Relaxed structures: CuPd(110) on HfO2(001) (tetragonal zirconia structure)

The metal film is strained to fit the substrate, and the learned potential PET-MAD placed it. DFT then relaxed the substrate's upper half and the film's two nearest planes, with the rest of the film rigid.

The substrate's slab alone (24 Hf and 48 O atoms), relaxed in r2SCAN+rVV10:
72
Lattice="3.5686 3.5686 0 -10.7058 10.7058 0 0 0 29.1034" pbc="T T F"
O -1.844 3.571 5.5
O 1.724 3.571 5.5
O -5.413 7.14 5.5
O -1.844 7.14 5.5
O -8.982 10.708 5.5
O -5.413 10.708 5.5
Hf -0.062 3.571 6.44
Hf 3.506 3.571 6.44
Hf -3.631 7.139 6.44
Hf -0.062 7.139 6.44
Hf -7.2 10.708 6.44
Hf -3.631 10.708 6.44
O -0.059 1.786 7.373
O -3.628 5.355 7.373
O -0.059 5.355 7.373
O -7.197 8.924 7.373
O -3.628 8.924 7.373
O -7.197 12.492 7.373
O -1.828 3.57 8.092
O 1.741 3.57 8.092
O -5.396 7.139 8.092
O -1.828 7.139 8.092
O -8.965 10.707 8.092
O -5.396 10.707 8.092
Hf -1.78 1.786 9.068
Hf 1.788 1.786 9.068
Hf -5.349 5.355 9.068
Hf -1.78 5.355 9.068
Hf -8.918 8.923 9.068
Hf -5.349 8.923 9.068
O 0 1.784 10.091
O -3.569 5.353 10.091
O 0 5.353 10.091
O -7.137 8.921 10.091
O -3.569 8.921 10.091
O -7.137 12.49 10.091
O -1.781 3.559 10.721
O 1.79 3.572 10.714
O -5.349 7.128 10.714
O -1.78 7.143 10.715
O -8.918 10.699 10.716
O -5.349 10.71 10.719
Hf 0.005 3.566 11.703
Hf -3.566 7.13 11.7
Hf 0 7.133 11.704
Hf -7.136 10.696 11.706
Hf -3.564 10.696 11.702
Hf -7.134 14.269 11.702
O 0.053 1.779 12.667
O -3.504 5.35 12.664
O -0.006 5.351 12.661
O -7.093 8.91 12.662
O -3.591 8.912 12.664
O -7.147 12.486 12.667
O -1.753 3.55 13.424
O 1.806 3.582 13.411
O -5.338 7.108 13.408
O -1.751 7.154 13.409
O -8.894 10.683 13.41
O -5.342 10.71 13.418
Hf -1.761 5.351 14.32
Hf -5.342 8.91 14.319
Hf -8.903 12.485 14.315
Hf -1.761 1.779 14.357
Hf -5.335 5.347 14.361
Hf -8.91 8.914 14.352
O 0.029 1.775 15.271
O 0.017 5.348 15.269
O -3.54 5.355 15.272
O -7.118 8.91 15.268
O -3.56 8.908 15.271
O -7.127 12.487 15.271

The strained film alone (24 Cu and 24 Pd atoms), relaxed in r2SCAN+rVV10:
48
Lattice="3.5686 3.5686 0 -10.7058 10.7058 0 0 0 29.1034" pbc="T T F"
Pd 0.3 2.079 17.285
Pd -2.613 2.654 17.308
Cu 2.102 3.837 17.317
Cu -0.868 4.476 17.271
Cu -3.828 5.028 17.279
Pd -2.077 6.846 17.307
Pd -5.036 7.403 17.308
Cu -3.284 9.22 17.278
Cu -6.251 9.774 17.267
Cu -9.212 10.42 17.317
Pd -4.504 11.596 17.305
Pd -7.411 12.179 17.285
Pd 0.6 4.154 19.348
Pd -2.357 4.742 19.339
Pd -5.341 5.34 19.326
Cu -0.579 6.536 19.331
Cu -6.536 7.713 19.33
Pd -4.758 9.507 19.338
Pd -7.711 10.097 19.348
Cu -8.908 12.479 19.331
Cu -1.162 2.358 19.357
Cu -3.556 7.124 19.353
Pd -10.692 10.694 19.363
Cu -5.95 11.893 19.357
Pd 0.31 2.07 21.411
Pd -2.664 2.665 21.411
Cu 2.095 3.854 21.411
Cu -0.879 4.449 21.411
Cu -3.853 5.044 21.411
Pd -2.069 6.828 21.411
Pd -5.043 7.423 21.411
Pd -8.017 8.018 21.411
Cu -3.258 9.207 21.411
Cu -6.232 9.802 21.411
Cu -9.206 10.397 21.411
Pd -7.422 12.181 21.411
Cu -1.177 2.367 23.508
Pd 0.608 4.152 23.508
Pd -2.366 4.746 23.508
Pd -5.34 5.341 23.508
Cu -0.582 6.531 23.508
Cu -3.556 7.125 23.508
Cu -6.53 7.72 23.508
Pd -4.745 9.505 23.508
Pd -7.719 10.099 23.508
Pd -10.693 10.694 23.508
Cu -5.935 11.884 23.508
Cu -8.909 12.478 23.508

The substrate's slab alone (24 Hf and 48 O atoms), relaxed in r2SCAN+rVV10:
72
Lattice="3.5686 3.5686 0 -10.7058 10.7058 0 0 0 29.1034" pbc="T T F"
O -1.844 3.571 5.5
O 1.724 3.571 5.5
O -5.413 7.14 5.5
O -1.844 7.14 5.5
O -8.982 10.708 5.5
O -5.413 10.708 5.5
Hf -0.062 3.571 6.44
Hf 3.506 3.571 6.44
Hf -3.631 7.139 6.44
Hf -0.062 7.139 6.44
Hf -7.2 10.708 6.44
Hf -3.631 10.708 6.44
O -0.059 1.786 7.373
O -3.628 5.355 7.373
O -0.059 5.355 7.373
O -7.197 8.924 7.373
O -3.628 8.924 7.373
O -7.197 12.492 7.373
O -1.828 3.57 8.092
O 1.741 3.57 8.092
O -5.396 7.139 8.092
O -1.828 7.139 8.092
O -8.965 10.707 8.092
O -5.396 10.707 8.092
Hf -1.78 1.786 9.068
Hf 1.788 1.786 9.068
Hf -5.349 5.355 9.068
Hf -1.78 5.355 9.068
Hf -8.918 8.923 9.068
Hf -5.349 8.923 9.068
O 0 1.784 10.091
O -3.569 5.353 10.091
O 0 5.353 10.091
O -7.137 8.921 10.091
O -3.569 8.921 10.091
O -7.137 12.49 10.091
O -1.785 3.568 10.707
O 1.784 3.568 10.707
O -5.354 7.136 10.707
O -1.785 7.136 10.707
O -8.922 10.705 10.707
O -5.354 10.705 10.707
Hf 0.002 3.564 11.695
Hf -3.566 7.133 11.695
Hf 0.002 7.133 11.695
Hf -7.135 10.701 11.695
Hf -3.566 10.701 11.695
Hf -7.135 14.27 11.695
O -0.025 1.78 12.659
O -3.594 5.348 12.659
O -0.025 5.348 12.659
O -7.162 8.917 12.659
O -3.594 8.917 12.659
O -7.162 12.486 12.659
O -1.825 3.564 13.403
O 1.744 3.564 13.403
O -5.393 7.132 13.403
O -1.825 7.132 13.403
O -8.962 10.701 13.403
O -5.393 10.701 13.403
Hf 1.733 1.779 14.329
Hf -1.835 5.348 14.329
Hf 1.733 5.348 14.329
Hf -5.404 8.917 14.329
Hf -1.835 8.917 14.329
Hf -5.404 12.485 14.329
O -0.048 1.779 15.264
O -3.617 5.348 15.264
O -0.048 5.348 15.264
O -7.185 8.917 15.264
O -3.616 8.917 15.264
O -7.185 12.485 15.264

The strained film alone (24 Cu and 24 Pd atoms), relaxed in r2SCAN+rVV10:
48
Lattice="3.5686 3.5686 0 -10.7058 10.7058 0 0 0 29.1034" pbc="T T F"
Pd 0.491 1.865 17.531
Cu 2.275 3.649 17.529
Cu -0.699 4.244 17.529
Cu -3.673 4.839 17.529
Pd 1.086 6.029 17.531
Pd -1.888 6.623 17.531
Pd -4.862 7.218 17.531
Cu -3.078 9.002 17.529
Cu -6.052 9.597 17.529
Cu -9.026 10.192 17.529
Pd -4.267 11.381 17.531
Pd -7.241 11.976 17.531
Cu -0.996 2.163 19.573
Pd 0.789 3.947 19.579
Pd -2.185 4.542 19.579
Cu -0.401 6.326 19.573
Cu -3.375 6.921 19.573
Cu -6.349 7.515 19.573
Pd -1.59 8.705 19.579
Pd -4.564 9.3 19.579
Pd -7.538 9.895 19.579
Cu -5.754 11.679 19.573
Cu -8.728 12.274 19.573
Pd -6.943 14.058 19.579
Pd 0.493 1.867 21.645
Cu 2.277 3.651 21.645
Cu -0.697 4.246 21.645
Cu -3.671 4.84 21.645
Pd 1.087 6.03 21.645
Pd -1.886 6.625 21.645
Pd -4.86 7.219 21.645
Cu -3.076 9.004 21.645
Cu -6.05 9.598 21.645
Cu -9.024 10.193 21.645
Pd -4.266 11.383 21.645
Pd -7.239 11.978 21.645
Cu -0.994 2.164 23.742
Pd 0.79 3.948 23.742
Pd -2.184 4.543 23.742
Cu -0.399 6.327 23.742
Cu -3.373 6.922 23.742
Cu -6.347 7.517 23.742
Pd -1.589 8.706 23.742
Pd -4.563 9.301 23.742
Pd -7.537 9.896 23.742
Cu -5.752 11.68 23.742
Cu -8.726 12.275 23.742
Pd -6.942 14.059 23.742
